Relaxed structures from a DFT study of H on O's site in a stack of amorphous Al2O3 between Mo(110) electrodes

They can include metastable forms and reference structures, such as a clean host or a free molecule. Learned potentials proposed many of the starting structures, and made any amorphous part.

A periodic cell (Al66HMo80O98), relaxed in r2SCAN:
245
Lattice="10.3305 0 0 -0.961 10.8722 0 0.2817 -0.5914 27.2371" pbc="T T T"
Mo 1.265 0.77 0.025
Mo 8.748 4.226 0.001
Mo 3.203 8.24 0.022
Mo 8.321 9.593 0.018
Mo 8.949 1.465 0.061
Mo 3.643 2.848 0.078
Mo 6.101 4.995 0.1
Mo 0.826 6.19 0.08
Mo 8.558 6.887 0.079
Mo 5.481 10.601 0.061
Mo 7.022 8.669 2.145
Mo 7.771 0.525 2.206
Mo 5.096 1.204 2.193
Mo 2.481 1.847 2.171
Mo -0.138 2.535 2.195
Mo 7.517 3.196 2.208
Mo 4.882 3.915 2.18
Mo 2.259 4.555 2.189
Mo -0.358 5.197 2.202
Mo 7.3 5.96 2.211
Mo 4.625 6.619 2.208
Mo 1.999 7.251 2.196
Mo -0.64 7.954 2.217
Mo 4.375 9.354 2.167
Mo 1.761 9.995 2.158
Mo -0.871 10.678 2.22
Mo 3.911 0.154 4.411
Mo 1.284 0.794 4.436
Mo 8.954 1.493 4.441
Mo 6.312 2.192 4.418
Mo 3.667 2.857 4.43
Mo 1.041 3.504 4.401
Mo 8.723 4.213 4.426
Mo 6.071 4.897 4.429
Mo 3.436 5.562 4.423
Mo 0.799 6.243 4.412
Mo 8.47 6.942 4.389
Mo 5.821 7.632 4.423
Mo 3.187 8.309 4.424
Mo 0.566 8.961 4.433
Mo 8.229 9.66 4.439
Mo 5.592 10.34 4.41
Mo 5.126 1.135 6.646
Mo -0.157 2.512 6.649
Mo -0.388 5.192 6.579
Mo 7.247 5.889 6.622
Mo 4.635 6.628 6.629
Mo -0.639 7.94 6.637
Mo 7.006 8.653 6.64
Mo 9.438 10.667 6.645
Mo 7.758 0.485 6.671
Mo 2.471 1.84 6.684
Mo 7.542 3.206 6.662
Mo 4.88 3.866 6.702
Mo 2.239 4.569 6.652
Mo 1.983 7.251 6.665
Mo 4.364 9.312 6.653
Mo 1.743 9.962 6.678
Mo 8.501 6.858 8.643
Mo 3.859 0.104 8.823
Mo 9.12 1.468 8.796
Mo 3.695 2.778 8.842
Mo 3.338 5.454 8.774
Mo 5.766 7.569 8.758
Mo 0.496 8.99 8.796
Mo 1.33 0.729 8.91
Mo 6.244 2.108 8.93
Mo 0.951 3.629 8.887
Mo 8.767 4.238 8.851
Mo 5.942 4.944 8.884
Mo 0.67 6.28 8.928
Mo 3.173 8.15 8.857
Mo 5.6 10.378 8.914
Mo 8.219 9.614 8.963
O 7.158 3.734 9.982
O 9.775 3.058 10.292
O 2.64 4.013 10.301
O 1.271 7.671 10.428
O 4.304 7.749 10.8
Al 7.801 0.469 10.988
Al 8.219 7.732 11.028
O 2.967 10.618 11.027
O 1.138 1.022 11.062
Al 4.933 1.369 11.127
Al 9.433 10.437 11.127
Al 4.403 9.509 11.185
O 5.446 4.915 11.282
Al 5.267 6.565 11.649
Al 6.87 3.934 11.742
O 7.89 2.145 11.825
Al 2.506 3.379 11.944
Al 2.495 0.322 11.993
O 3.439 1.931 11.952
Al 9.504 3.125 12.136
O 6.894 7.187 12.085
Al 0.729 8.012 12.082
O 8.477 4.646 12.223
O 0.426 9.718 12.176
O 9.024 -0.134 12.309
O 9.44 7.317 12.395
O 0.872 3.529 12.664
O 5.825 0.992 12.752
O 4.005 9.448 12.969
O 6.256 3.428 13.388
Al 8.899 5.888 13.371
O 4.819 6.887 13.392
Al 7.279 1.925 13.521
O 3.137 4.005 13.509
O 1.794 7.633 13.523
O 2.916 0.202 13.774
Al 6.532 7.348 13.821
Al 3.543 8.035 13.827
Al 4.724 0.211 13.887
O 8.986 2.641 13.901
Al 7.883 10.304 13.985
Al 4.718 3.605 14.244
O 0.073 5.604 14.236
Al 1.422 4.27 14.275
O 6.954 8.902 14.293
O 7.554 6.094 14.587
O 7.695 0.623 14.728
O 9.421 10.546 14.944
Al 1.146 6.789 14.995
Al 1.836 -0.106 15.124
O 4.592 2.057 15.115
O 5.13 4.985 15.314
O 2.324 5.53 15.305
O 4.327 10.377 15.377
Al 9.28 2.88 15.582
O 3.703 7.824 15.59
O 0.661 3.389 15.669
Al 3.874 6.067 15.903
O 1.679 9.423 15.963
Al 6.889 -0.236 16.114
Al 6.767 5.206 16.121
O 2.05 1.285 16.21
O 7.82 3.681 16.23
Al 9.772 -0.147 16.643
Al 3.772 1.559 16.584
O 0.584 7.092 16.654
Al 3.461 9.428 16.66
O 7.407 9.724 16.717
O 9.549 1.616 16.884
Al 1.491 2.758 17.199
O 6.506 6.688 17.2
O 6.764 1.101 17.301
Al 0.84 8.678 17.425
O 4.215 0.225 17.615
H 1.341 4.453 17.609
O 3.92 6.076 17.609
O 5.146 9.426 17.552
O -0.266 10.034 17.564
O 3.255 2.846 17.72
Al 6.888 2.822 17.688
O 5.913 4.251 17.669
Al 6.643 8.394 17.679
Al 0.583 5.818 17.943
O 2.574 8.675 18.215
O 9.349 5.603 18.523
Al 5.4 5.641 18.649
Al 5.747 0.243 18.657
Al 9.426 1.833 18.674
Al 3.293 7.123 18.817
O 0.764 2.408 18.931
O 8.208 3.071 18.899
O 9.35 0.18 19.152
O 5.63 2.112 19.239
O 1.724 6.362 19.193
O 0.218 8.363 19.156
Al 4.117 3.046 19.259
O 7.345 8.446 19.299
Al -0.529 9.957 19.429
Al 8.347 4.741 19.563
O 4.88 7.221 19.619
Al 2.241 9.828 19.712
O 1.868 0.093 19.817
O 4.031 4.708 19.797
O 6.745 5.465 19.934
O 3.85 10.253 19.979
O 6.996 0.233 20.094
Al 1.603 1.732 20.401
Al 7.429 9.992 20.366
Al 0.941 7.345 20.495
O 3.283 2.197 20.623
Al 6.428 7.457 20.603
Al 6.569 1.859 20.892
O 1.854 8.786 21.061
O 9.095 9.824 21.133
O 9.202 4.65 21.186
O 8.171 2.107 21.435
Al 3.352 5.219 21.369
O 6.318 9.047 21.439
Al 4.855 10.083 21.43
O 5.699 3.349 21.538
O 2.16 6.453 21.64
O -0.353 7.434 21.69
O 0.615 2.106 21.862
Al 9.406 3.062 22.037
Al 6.234 4.991 21.985
O 7.318 6.538 21.979
O 5.469 0.901 22.123
O 4.749 5.954 22.121
Al 4.223 2.528 22.201
Al 9.011 6.115 22.186
O 2.996 3.89 22.485
Al 2.608 7.968 22.52
O 3.997 9.014 22.535
Al -0.389 9.103 22.6
O 1.421 -0.228 23.393
Al 0.713 1.371 23.593
O 8.443 8.928 23.648
O 9.281 3.571 23.712
O 1.202 8.356 23.68
O 6.17 4.724 23.787
O 8.945 6.171 23.928
O 5.807 10.289 23.942
Al 5.516 0.764 24.046
O 9.327 1.012 24.009
O 4.395 2.234 23.95
Al 4.822 6.04 23.966
O 3.372 7.221 24.115
O 5.917 7.451 24.05
Al 2.397 4.014 24.195
Al 7.661 7.381 24.199
Al 4.685 8.828 24.236
Al 7.535 10.341 24.246
O 1.19 5.361 24.356
O 1.512 2.557 24.601
O 6.738 2.011 24.686
O 3.351 10.306 24.687
Al 1.521 9.937 24.771
Al 8.487 2.428 24.925
Al 5.463 3.445 24.882
O 3.907 4.716 24.883
Al 9.8 4.897 24.913
Al 1.727 7.026 24.959
O 7.785 7.489 25.983
O 4.963 8.516 26.045
O 7.531 10.203 25.997
Mo 4.165 -0.318 27.102
Mo 1.291 2.858 27.071
Mo 3.755 5.027 27.123
Mo 6.573 1.74 27.168
Mo 6.103 7.075 27.218
Mo 0.87 8.421 27.202

A periodic cell (Al66HMo80O98), relaxed in HSE06:
245
Lattice="10.3305 0 0 -0.961 10.8722 0 0.2817 -0.5914 27.2371" pbc="T T T"
Mo 8.754 4.221 0.034
Mo 5.834 7.659 0.013
Mo 0.602 9.019 0.013
Mo 1.271 0.756 0.064
Mo 8.959 1.444 0.096
Mo 3.648 2.831 0.114
Mo 6.102 4.989 0.135
Mo 0.833 6.177 0.123
Mo 8.557 6.885 0.116
Mo 3.232 8.241 0.055
Mo 8.322 9.596 0.052
Mo 5.474 10.577 0.087
Mo 7.778 0.526 2.21
Mo 5.1 1.202 2.213
Mo 2.495 1.843 2.183
Mo -0.132 2.535 2.211
Mo 7.523 3.188 2.222
Mo 4.892 3.912 2.191
Mo 2.27 4.554 2.214
Mo -0.343 5.193 2.213
Mo 7.309 5.955 2.222
Mo 4.634 6.619 2.226
Mo 2.009 7.24 2.205
Mo -0.633 7.948 2.23
Mo 7.031 8.664 2.156
Mo 4.379 9.354 2.175
Mo 1.764 9.989 2.176
Mo -0.86 10.672 2.235
Mo 3.919 0.152 4.413
Mo 1.292 0.787 4.444
Mo 8.958 1.488 4.443
Mo 6.321 2.184 4.417
Mo 3.67 2.851 4.441
Mo 1.045 3.495 4.397
Mo 8.728 4.209 4.433
Mo 6.077 4.89 4.433
Mo 3.442 5.55 4.421
Mo 0.805 6.237 4.418
Mo 8.479 6.936 4.39
Mo 5.826 7.627 4.424
Mo 3.192 8.306 4.433
Mo 0.578 8.953 4.432
Mo 8.232 9.657 4.446
Mo 5.597 10.334 4.412
Mo 5.129 1.127 6.639
Mo -0.152 2.508 6.643
Mo 7.547 3.208 6.65
Mo -0.383 5.185 6.568
Mo 7.255 5.884 6.614
Mo 4.649 6.622 6.619
Mo -0.627 7.936 6.629
Mo 7.009 8.648 6.625
Mo 4.373 9.304 6.644
Mo -0.882 10.662 6.629
Mo 7.763 0.486 6.665
Mo 2.474 1.836 6.676
Mo 4.889 3.855 6.694
Mo 2.245 4.569 6.657
Mo 1.997 7.246 6.657
Mo 1.747 9.958 6.675
Mo 8.52 6.862 8.608
Mo 5.759 7.551 8.726
Mo 3.862 0.108 8.8
Mo 9.128 1.465 8.761
Mo 3.698 2.78 8.813
Mo 8.775 4.224 8.829
Mo 3.344 5.429 8.752
Mo 3.189 8.149 8.813
Mo 0.512 8.989 8.759
Mo 1.337 0.717 8.889
Mo 6.23 2.102 8.911
Mo 0.929 3.628 8.863
Mo 5.948 4.929 8.861
Mo 0.653 6.283 8.928
Mo 8.226 9.616 8.931
Mo 5.605 10.388 8.882
O 7.168 3.722 9.941
O 9.764 3.042 10.262
O 2.631 4.007 10.261
O 1.267 7.652 10.393
O 4.353 7.748 10.718
Al 7.813 0.465 10.957
O 1.146 0.997 11.011
Al 8.241 7.718 10.994
O 2.982 10.63 11.007
Al 4.927 1.385 11.116
Al 4.413 9.509 11.122
Al 9.438 10.42 11.097
O 5.47 4.93 11.205
Al 5.304 6.574 11.596
Al 6.864 3.92 11.702
O 7.879 2.139 11.809
O 3.42 1.932 11.928
Al 2.495 3.381 11.916
Al 2.499 0.318 11.959
Al 9.489 3.122 12.118
O 6.92 7.183 12.058
Al 0.732 8.003 12.054
O 0.439 9.71 12.146
O 8.468 4.64 12.2
O 9.036 -0.13 12.284
O 9.453 7.3 12.365
O 0.862 3.522 12.644
O 5.81 0.975 12.743
O 3.999 9.396 12.914
O 6.224 3.426 13.34
Al 8.898 5.882 13.348
O 4.836 6.883 13.333
Al 7.256 1.928 13.503
O 3.125 4.013 13.48
O 1.791 7.616 13.502
Al 4.731 0.11 13.819
O 2.93 0.189 13.752
Al 6.545 7.348 13.789
Al 3.543 7.991 13.795
O 8.964 2.65 13.888
Al 7.885 10.314 13.965
Al 4.708 3.627 14.238
O 0.071 5.603 14.224
Al 1.416 4.266 14.261
O 6.977 8.899 14.253
O 7.559 6.099 14.565
O 7.691 0.626 14.712
O 10.389 -0.318 14.931
Al 1.144 6.783 14.99
Al 1.848 -0.097 15.113
O 4.597 2.15 15.181
O 5.132 5.026 15.286
O 2.322 5.527 15.295
O 4.328 10.381 15.348
Al 9.27 2.883 15.568
O 3.699 7.821 15.558
O 0.653 3.387 15.659
Al 3.867 6.071 15.904
O 1.676 9.431 15.962
Al 6.88 -0.211 16.111
Al 6.759 5.222 16.111
O 2.049 1.29 16.2
O 7.818 3.694 16.22
Al 9.771 -0.148 16.624
Al 3.766 1.589 16.593
Al 3.459 9.445 16.647
O 0.591 7.096 16.657
O 7.395 9.735 16.696
O 9.551 1.618 16.877
Al 1.465 2.744 17.202
O 6.506 6.701 17.192
O 6.764 1.115 17.308
Al 0.847 8.687 17.427
O 5.14 9.441 17.535
O 4.221 0.235 17.591
O 5.907 4.266 17.647
H 1.317 4.457 17.608
O 3.915 6.082 17.608
O -0.29 10.018 17.566
Al 6.882 2.841 17.67
Al 6.633 8.406 17.669
O 3.214 2.833 17.76
Al 0.577 5.832 17.961
O 2.58 8.681 18.21
Al 5.396 5.64 18.648
O 9.358 5.629 18.574
Al 5.728 0.26 18.658
Al 9.405 1.832 18.668
Al 3.291 7.126 18.816
O 0.738 2.402 18.94
O 8.202 3.083 18.883
O 9.336 0.183 19.16
O 5.604 2.12 19.245
O 1.725 6.379 19.207
O 0.254 8.393 19.176
Al 4.086 3.045 19.29
O 7.326 8.457 19.294
Al -0.543 9.965 19.435
Al 8.344 4.74 19.579
O 4.879 7.217 19.614
Al 2.214 9.816 19.725
O 1.854 0.1 19.826
O 4.011 4.713 19.809
O 6.731 5.444 19.933
O 3.823 10.265 19.98
O 6.973 0.242 20.097
Al 1.578 1.735 20.416
Al 7.409 10 20.363
Al 0.949 7.355 20.52
Al 6.414 7.47 20.6
O 3.253 2.211 20.661
Al 6.543 1.866 20.9
O 1.852 8.797 21.096
O 9.076 9.822 21.137
O 9.184 4.656 21.211
O 8.147 2.134 21.428
Al 3.346 5.224 21.391
O 6.294 9.057 21.431
Al 4.83 10.093 21.433
O 5.672 3.353 21.544
O 2.16 6.464 21.66
O -0.352 7.443 21.712
O 0.592 2.107 21.881
Al 6.22 4.996 21.978
O 7.303 6.542 21.957
O 5.466 0.902 22.146
Al 9.383 3.066 22.059
O 4.744 5.966 22.132
Al 4.21 2.544 22.232
Al 8.989 6.132 22.192
O 2.994 3.909 22.529
Al 2.608 7.976 22.55
O 3.994 9.028 22.564
Al -0.403 9.115 22.613
O 1.402 -0.224 23.421
Al 0.698 1.381 23.619
O 9.273 3.568 23.739
O 1.212 8.366 23.72
O 8.437 8.935 23.677
O 6.156 4.716 23.784
O 8.928 6.173 23.937
O 9.314 1.017 24.038
O 4.404 2.238 23.976
Al 4.828 6.036 23.979
O 5.806 10.286 23.984
Al 5.516 0.763 24.078
O 3.382 7.225 24.133
O 5.929 7.444 24.072
Al 2.397 4.019 24.247
Al 7.668 7.392 24.249
Al 8.492 -0.526 24.286
Al 4.69 8.822 24.261
O 1.19 5.37 24.421
O 1.506 2.56 24.625
O 6.733 2.002 24.74
O 3.352 10.307 24.734
Al 1.516 9.944 24.794
Al 5.469 3.45 24.907
O 3.91 4.729 24.923
Al 9.787 4.901 24.933
Al 8.484 2.431 24.963
Al 1.748 7.035 24.997
O 7.795 7.493 26.032
O 7.539 10.2 26.039
O 4.984 8.489 26.073
Mo 4.172 -0.314 27.122
Mo 1.295 2.856 27.117
Mo 6.584 1.718 27.207
Mo 3.777 5.021 27.152

A periodic cell (Al66Mo80O99), relaxed in HSE06:
245
Lattice="10.3305 0 0 -0.961 10.8722 0 0.2817 -0.5914 27.2371" pbc="T T T"
Mo 5.823 7.634 0.005
Mo 0.591 8.989 0.003
Mo 8.314 9.552 0.04
Mo 1.261 0.719 0.066
Mo 8.949 1.409 0.097
Mo 3.638 2.795 0.113
Mo 8.742 4.193 0.06
Mo 6.103 4.962 0.137
Mo 0.827 6.136 0.114
Mo 8.544 6.858 0.105
Mo 3.215 8.199 0.051
Mo 5.461 10.547 0.085
Mo 7.03 8.639 2.148
Mo 7.778 0.502 2.208
Mo 5.101 1.179 2.213
Mo 2.494 1.817 2.178
Mo -0.133 2.507 2.215
Mo 7.525 3.165 2.223
Mo 4.892 3.889 2.189
Mo 2.272 4.53 2.213
Mo -0.341 5.169 2.207
Mo 7.305 5.935 2.222
Mo 4.636 6.598 2.226
Mo 2.008 7.218 2.199
Mo -0.632 7.922 2.225
Mo 4.377 9.333 2.171
Mo 1.765 9.963 2.174
Mo -0.858 10.647 2.229
Mo 3.927 0.134 4.407
Mo 1.3 0.769 4.442
Mo 8.968 1.469 4.436
Mo 6.331 2.165 4.414
Mo 3.679 2.833 4.438
Mo 1.053 3.478 4.391
Mo 8.735 4.193 4.431
Mo 6.085 4.872 4.43
Mo 3.45 5.534 4.415
Mo 0.812 6.222 4.415
Mo 8.486 6.92 4.385
Mo 5.833 7.612 4.42
Mo 3.199 8.29 4.43
Mo 0.586 8.938 4.426
Mo 8.24 9.64 4.444
Mo 5.606 10.315 4.41
Mo 5.149 1.112 6.63
Mo -0.134 2.497 6.642
Mo 7.567 3.196 6.643
Mo 2.262 4.561 6.647
Mo -0.367 5.177 6.562
Mo 7.272 5.878 6.613
Mo 4.665 6.616 6.613
Mo -0.612 7.925 6.628
Mo 7.025 8.64 6.625
Mo 4.39 9.295 6.642
Mo -0.867 10.652 6.623
Mo 7.782 0.475 6.666
Mo 2.495 1.823 6.667
Mo 4.911 3.842 6.683
Mo 2.009 7.238 6.651
Mo 1.764 9.947 6.673
Mo 8.544 6.861 8.605
Mo 3.376 5.439 8.727
Mo 5.778 7.554 8.72
Mo 3.894 0.105 8.8
Mo 9.158 1.458 8.763
Mo 3.732 2.768 8.79
Mo 0.947 3.621 8.842
Mo 8.797 4.222 8.827
Mo 3.211 8.139 8.818
Mo 0.531 8.986 8.755
Mo 1.362 0.71 8.889
Mo 6.262 2.099 8.907
Mo 5.985 4.926 8.85
Mo 0.673 6.284 8.93
Mo 8.249 9.614 8.934
Mo 5.641 10.397 8.891
O 7.19 3.703 9.937
O 9.791 3.036 10.239
O 2.695 4.024 10.186
O 1.305 7.662 10.382
O 4.386 7.758 10.706
O 3.981 -0.228 10.992
Al 7.831 0.518 11.014
O 1.184 0.991 10.98
Al 8.284 7.735 11.007
Al 4.975 1.398 11.127
Al 4.446 9.516 11.141
Al 9.468 10.425 11.111
O 5.531 4.982 11.162
Al 5.331 6.607 11.628
Al 6.919 3.97 11.698
Al 2.585 3.44 11.849
O 3.447 1.956 11.88
O 7.968 2.186 11.862
Al 2.537 0.339 11.956
O 6.937 7.251 12.041
Al 9.56 3.197 12.139
O 8.523 4.707 12.117
Al 0.786 8.013 12.063
O 0.486 9.72 12.131
O 9.076 -0.106 12.283
O 9.507 7.309 12.349
O 0.951 3.647 12.506
O 5.859 1.027 12.728
O 4.023 9.417 12.917
O 6.271 3.49 13.328
Al 8.962 5.885 13.333
O 4.878 6.925 13.346
O 3.253 4.129 13.355
O 1.822 7.615 13.513
Al 7.378 2.067 13.576
O 2.976 0.222 13.734
Al 4.782 0.153 13.808
Al 6.598 7.4 13.797
Al 3.572 8.016 13.83
O 9.024 2.874 13.959
Al 7.915 10.372 13.984
Al 1.576 4.309 14.15
Al 4.76 3.694 14.236
O 0.116 5.571 14.237
O 7.018 8.954 14.237
O 7.62 6.125 14.487
O 7.732 0.71 14.695
O 10.43 -0.269 14.903
Al 1.156 6.777 15.024
Al 1.888 -0.093 15.096
O 4.569 2.228 15.177
O 1.002 3.129 15.27
O 5.193 5.071 15.291
O 2.401 5.573 15.274
O 4.365 10.445 15.342
Al 9.561 3.268 15.644
O 3.763 7.862 15.587
Al 3.938 6.111 15.935
O 1.688 9.397 15.92
Al 6.898 -0.071 16.124
Al 6.822 5.362 16.092
O 7.921 3.863 16.204
O 2.062 1.178 16.287
Al 9.842 -0.012 16.597
Al 3.737 1.644 16.592
Al 3.492 9.488 16.644
O 0.502 7.09 16.651
O 7.428 9.914 16.678
O 9.737 1.768 16.891
O 6.633 6.925 16.919
Al 1.359 2.741 17.091
O 0.275 4.201 17.247
O 6.763 1.268 17.301
Al 0.832 8.684 17.391
O 5.174 9.546 17.532
O 4.235 0.284 17.567
Al 7.026 2.99 17.562
O 3.968 6.054 17.642
Al 6.684 8.521 17.583
O -0.307 10.021 17.556
O 3.124 2.887 17.743
O 6.032 4.403 17.675
Al 0.353 5.776 17.945
O 2.594 8.671 18.157
Al 5.701 0.328 18.661
Al 9.483 1.926 18.694
Al 5.247 5.473 18.843
Al 3.243 7.112 18.797
O 8.23 3.151 18.901
O 9.358 5.946 19.031
O 0.776 2.394 19.124
O 1.681 6.293 19.081
O 9.326 0.249 19.155
O 0.288 8.434 19.155
O 5.486 2.107 19.323
Al 3.924 2.914 19.325
O 7.269 8.504 19.267
Al -0.573 9.977 19.408
Al 8.316 4.768 19.67
O 4.821 7.135 19.68
Al 2.172 9.736 19.698
O 1.834 0.031 19.922
O 3.936 4.594 19.856
O 3.766 10.27 19.961
O 6.924 0.271 20.083
O 6.65 5.349 20.056
Al 7.365 10.055 20.334
Al 0.856 7.231 20.419
Al 1.516 1.652 20.536
Al 6.376 7.523 20.582
O 3.187 2.136 20.76
Al 6.481 1.864 20.914
O 1.946 8.582 20.969
O 9.02 9.824 21.121
O 9.083 4.603 21.326
Al 3.263 5.122 21.437
O 6.247 9.096 21.42
Al 4.749 10.074 21.417
O 8.08 2.08 21.497
O 5.626 3.319 21.634
O 2.029 6.311 21.657
O -0.384 7.454 21.691
O 0.536 2.063 22
Al 6.179 4.988 21.97
O 7.254 6.596 21.978
Al 9.316 3.013 22.127
O 5.408 0.861 22.185
O 4.657 5.895 22.164
Al 8.947 6.149 22.174
Al 4.175 2.481 22.281
Al 2.578 7.861 22.486
O 2.94 3.829 22.602
O 3.937 8.981 22.563
Al -0.479 9.096 22.582
O 1.355 -0.264 23.443
Al 0.657 1.343 23.693
O 1.194 8.322 23.678
O 8.386 8.904 23.67
O 9.237 3.515 23.816
O 6.14 4.713 23.809
O 8.903 6.152 23.924
O 4.37 2.197 24.037
Al 4.785 5.996 23.987
O 5.759 10.246 24.021
Al 5.482 0.723 24.094
O 9.275 0.972 24.102
O 3.335 7.169 24.13
O 5.87 7.413 24.084
Al 7.612 7.349 24.209
Al 4.635 8.784 24.25
Al 2.365 3.969 24.306
Al 7.484 10.302 24.295
O 1.156 5.324 24.477
O 1.47 2.512 24.732
O 6.699 1.966 24.775
Al 1.484 9.871 24.765
O 3.309 10.268 24.753
Al 5.453 3.426 24.906
Al 9.737 4.887 24.933
Al 8.446 2.383 25.005
O 3.888 4.691 24.956
Al 1.701 7.014 24.971
O 7.77 7.455 26.012
O 4.95 8.464 26.079
O 7.519 10.157 26.052
Mo 4.161 -0.35 27.113
Mo 1.288 2.815 27.096
Mo 6.573 1.687 27.21
Mo 3.772 4.994 27.152
